Relaxed surfaces of Zr3Ir2C2 (R-3m)

Miller indices refer to the conventional cell with roughly a = 3.3 Å, c = 32.9 Å. A slab's termination, or an adsorbate's site, needn't be the most stable one. Unless it was free, the lattice is the bulk crystal's, which may come from another functional.

A (0001) slab with CO added as an adsorbate (9 C, 8 Ir, 1 O and 12 Zr atoms), relaxed in RPBE with the first 16 atoms held:
30
Lattice="6.5049 0 0 -3.2524 5.6334 0 0 0 24.732" pbc="T T F"
Ir 0 0 6.365
Ir 3.252 0 6.365
Ir -1.626 2.817 6.365
Ir 1.626 2.817 6.365
Zr 1.626 0.939 8.372
Zr 4.879 0.939 8.372
Zr 0 3.756 8.372
Zr 3.252 3.756 8.372
C 0 1.878 9.704
C 3.252 1.878 9.704
C -1.626 4.694 9.704
C 1.626 4.694 9.704
Zr 0 0 11.116
Zr 3.252 0 11.116
Zr -1.626 2.817 11.116
Zr 1.626 2.817 11.116
C 1.627 0.921 12.543
C 4.878 0.939 12.51
C -0.015 3.765 12.542
C 3.268 3.764 12.543
Zr 0.008 1.883 13.832
Zr 3.243 1.883 13.835
Zr 1.626 4.684 13.833
Zr -1.626 4.694 13.899
Ir 1.616 2.817 15.83
Ir 3.409 0.088 15.924
Ir 6.356 0.088 15.923
Ir 4.883 2.64 15.924
C -1.623 4.695 16.714
O -1.624 4.695 17.942

A (0001) slab with CO added as an adsorbate (9 C, 8 Ir, 1 O and 12 Zr atoms), relaxed in RPBE with the first 16 atoms held:
30
Lattice="6.5049 0 0 -3.2524 5.6334 0 0 0 24.732" pbc="T T F"
Ir 0 0 6.365
Ir 3.252 0 6.365
Ir -1.626 2.817 6.365
Ir 1.626 2.817 6.365
Zr 1.626 0.939 8.372
Zr 4.879 0.939 8.372
Zr 0 3.756 8.372
Zr 3.252 3.756 8.372
C 0 1.878 9.704
C 3.252 1.878 9.704
C -1.626 4.694 9.704
C 1.626 4.694 9.704
Zr 0 0 11.116
Zr 3.252 0 11.116
Zr -1.626 2.817 11.116
Zr 1.626 2.817 11.116
C 1.624 0.937 12.537
C 4.881 0.937 12.536
C 3.253 3.759 12.538
C 0 3.756 12.553
Zr 3.253 1.877 13.784
Zr 0 1.864 13.865
Zr -1.638 4.702 13.869
Zr 1.638 4.702 13.867
Ir -0.002 0.003 15.859
Ir 3.254 0.07 15.937
Ir 1.684 2.781 15.936
Ir 4.821 2.779 15.937
C 0.001 3.754 16.857
O 0.001 3.755 18.076

A (0001) slab with CO added as an adsorbate (9 C, 8 Ir, 1 O and 12 Zr atoms), relaxed in RPBE with the first 16 atoms held:
30
Lattice="6.5049 0 0 -3.2524 5.6334 0 0 0 24.732" pbc="T T F"
Ir 0 0 6.365
Ir 3.252 0 6.365
Ir -1.626 2.817 6.365
Ir 1.626 2.817 6.365
Zr 1.626 0.939 8.372
Zr 4.879 0.939 8.372
Zr 0 3.756 8.372
Zr 3.252 3.756 8.372
C 0 1.878 9.704
C 3.252 1.878 9.704
C -1.626 4.694 9.704
C 1.626 4.694 9.704
Zr 0 0 11.116
Zr 3.252 0 11.116
Zr -1.626 2.817 11.116
Zr 1.626 2.817 11.116
C 0 3.743 12.495
C 3.252 3.733 12.524
C 1.639 0.961 12.556
C 4.865 0.961 12.556
Zr -1.615 4.692 13.802
Zr 1.615 4.692 13.802
Zr 0 1.877 13.888
Zr 3.252 1.889 13.931
Ir -1.477 3.059 15.912
Ir 1.477 3.059 15.912
Ir 0 5.351 15.888
Ir 3.252 5.332 16.067
C 3.252 5.352 17.974
O 3.252 5.406 19.134

A (0001) slab (8 C, 8 Ir and 12 Zr atoms), relaxed in RPBE with the first 16 atoms held:
28
Lattice="6.5049 0 0 -3.2524 5.6334 0 0 0 24.732" pbc="T T F"
Ir 0 0 6.365
Ir 3.252 0 6.365
Ir -1.626 2.817 6.365
Ir 1.626 2.817 6.365
Zr 1.626 0.939 8.372
Zr 4.879 0.939 8.372
Zr 0 3.756 8.372
Zr 3.252 3.756 8.372
C 0 1.878 9.704
C 3.252 1.878 9.704
C -1.626 4.694 9.704
C 1.626 4.694 9.704
Zr 0 0 11.116
Zr 3.252 0 11.116
Zr -1.626 2.817 11.116
Zr 1.626 2.817 11.116
C 4.861 0.949 12.514
C -0.018 3.766 12.517
C 1.643 0.926 12.561
C 3.272 3.747 12.561
Zr 0.004 1.877 13.792
Zr 1.629 4.691 13.791
Zr 3.262 1.872 13.911
Zr -1.619 4.69 13.922
Ir 6.214 0.167 15.882
Ir -1.453 2.678 15.908
Ir 1.328 2.99 15.881
Ir 0.207 5.554 15.908
